Relaxed surfaces of Sc5Tl2O2 (P4/mmm)

Miller indices refer to the conventional cell with roughly a = 4.4 Å, c = 8.8 Å. A slab's termination, or an adsorbate's site, needn't be the most stable one. Unless it was free, the lattice is the bulk crystal's, which may come from another functional.

A (211) slab (12 O, 30 Sc and 12 Tl atoms), relaxed in r2SCAN with the first 21 atoms held:
54
Lattice="9.7525 0 0 3.9365 8.9711 0 0 0 25.9445" pbc="T T F"
Tl 8.768 1.502 10.848
Sc 5.623 0.742 11.273
O 7.874 5.104 11.343
Sc 3.145 5.039 11.379
Sc 9.752 4.279 11.804
Tl 6.844 8.765 11.804
Sc 6.607 3.52 12.229
O 1.879 3.455 12.265
Sc 4.129 7.817 12.335
Tl 10.737 7.057 12.76
Sc 7.591 6.297 13.185
Sc 1.177 1.623 13.29
O 5.906 1.688 13.254
Sc 7.784 0.864 13.716
Tl 4.876 5.349 13.716
Sc 4.639 0.104 14.141
O 9.663 0.039 14.177
Sc 2.161 4.401 14.246
Tl 8.768 3.641 14.671
Sc 5.623 2.882 15.096
O 7.874 7.243 15.166
Sc 9.676 7.324 7.532
O 8.039 2.742 7.782
Tl 6.778 6.749 7.942
Sc 9.94 2.315 8.037
Sc 6.848 1.238 8.333
Sc 3.848 0.521 8.539
Sc 4.061 5.668 8.537
O 1.867 1.253 8.644
Tl 10.818 4.954 8.936
Sc 7.664 4.168 9.193
O 9.712 8.532 9.389
Sc 4.954 8.49 9.454
Tl 4.917 3.151 9.733
Sc 11.64 7.646 9.982
O 3.83 6.852 10.324
Sc 8.532 6.906 10.342
Sc 2.153 2.352 10.432
Sc 12.907 7.22 15.188
Sc 9.817 6.456 15.552
Tl 2.875 1.979 15.776
Sc 6.766 5.66 16.135
O 11.774 5.563 16.15
Sc 9.836 0.991 16.314
Tl 6.74 0.247 16.538
O 5.886 3.906 16.874
Sc 3.915 4.645 16.962
Sc 7.714 8.426 17.031
Sc 10.676 3.891 17.251
Sc 7.615 2.963 17.629
Tl 4.883 7.396 17.597
O 9.484 2.349 17.716
Sc 11.679 6.784 18.039
Tl 8.785 5.82 18.368

A (100) slab (6 O, 15 Sc and 6 Tl atoms), relaxed in r2SCAN with the first 9 atoms held:
27
Lattice="4.3812 0 0 0 8.7129 0 0 0 25.8531" pbc="T T F"
Tl 2.191 0 11.831
Sc 0 2.419 11.831
Tl 2.191 4.356 11.831
Sc 0 6.294 11.831
Sc 0 0 14.022
O 0 2.103 14.022
Sc 2.191 2.419 14.022
Sc 2.191 6.294 14.022
O 0 6.61 14.022
Sc 0 2.223 7.424
Tl 2.191 4.356 7.368
Sc 0 6.49 7.424
Tl 2.191 0 7.566
O 0 2.115 9.64
Sc 2.191 2.438 9.603
Sc 2.191 6.275 9.603
O 0 6.598 9.64
Sc 0 0 9.689
Tl 2.191 0 16.193
Sc 0 2.414 16.198
Sc 0 6.299 16.198
Tl 2.191 4.356 16.296
Sc 0 0 18.319
O 0 2.045 18.323
O 0 6.668 18.323
Sc 2.191 2.356 18.427
Sc 2.191 6.357 18.427

A (001) slab (4 O, 10 Sc and 4 Tl atoms), relaxed in r2SCAN with the first 7 atoms held:
18
Lattice="4.3812 0 0 0 4.3812 0 0 0 30.2232" pbc="T T F"
Tl 2.191 2.191 11.806
Sc 2.191 0 13.744
Sc 0 2.191 13.744
O 0 0 14.06
Sc 0 0 16.163
Tl 2.191 2.191 16.163
O 0 0 18.266
Sc 0 0 7.42
Tl 2.191 2.191 7.588
O 0 0 9.516
Sc 2.191 0 9.824
Sc 0 2.191 9.824
Sc 2.191 0 18.59
Sc 0 2.191 18.59
Tl 2.191 2.191 20.521
Sc 2.191 0 22.475
Sc 0 2.191 22.475
O 0 0 22.752

A (101) slab (12 O, 30 Sc and 12 Tl atoms), relaxed in r2SCAN:
54
Lattice="8.7625 0 0 0 9.7525 0 0 0 26.6427" pbc="T T F"
Tl 2.191 8.792 7.681
Sc 2.191 5.783 8.251
Sc 6.572 5.681 8.429
Sc 0.067 1.119 8.541
Sc 4.314 1.119 8.541
O 4.406 5.901 8.609
O 8.738 5.901 8.609
Tl 6.572 2.88 9.211
Tl 2.191 2.959 9.249
Sc 0.036 7.792 9.405
Sc 4.345 7.792 9.405
Sc 0.034 4.601 10.256
Sc 4.348 4.601 10.256
O 4.404 9.709 10.358
O 8.739 9.709 10.358
Sc 6.572 0.227 10.495
Sc 2.191 0.268 10.544
Tl 2.191 6.835 11.396
Tl 6.572 6.829 11.368
Sc 2.191 3.658 12.245
Sc 6.572 3.655 12.2
O 0 3.936 12.361
O 4.381 3.936 12.361
Sc 4.385 8.96 12.455
Sc 8.759 8.96 12.455
Tl 2.191 0.939 13.345
Tl 6.572 0.94 13.298
Sc 0 5.816 13.321
Sc 4.381 5.816 13.321
Sc 0.004 2.672 14.188
Sc 4.378 2.672 14.188
O 0 7.696 14.282
O 4.381 7.696 14.282
Sc 2.191 7.976 14.443
Sc 6.572 7.974 14.398
Tl 6.572 4.797 15.247
Tl 2.191 4.803 15.275
Sc 6.572 1.611 16.099
Sc 2.191 1.652 16.148
O 0.023 1.922 16.285
O 4.358 1.922 16.285
Sc 4.415 7.031 16.387
Sc 8.729 7.031 16.387
Sc 4.417 3.84 17.238
Sc 8.727 3.84 17.238
Tl 6.572 8.673 17.394
Tl 2.191 8.751 17.431
O 0.025 5.731 18.034
O 4.357 5.731 18.034
Sc 4.449 0.761 18.102
Sc 8.695 0.761 18.102
Sc 2.191 5.951 18.214
Sc 6.572 5.849 18.392
Tl 6.572 2.84 18.962
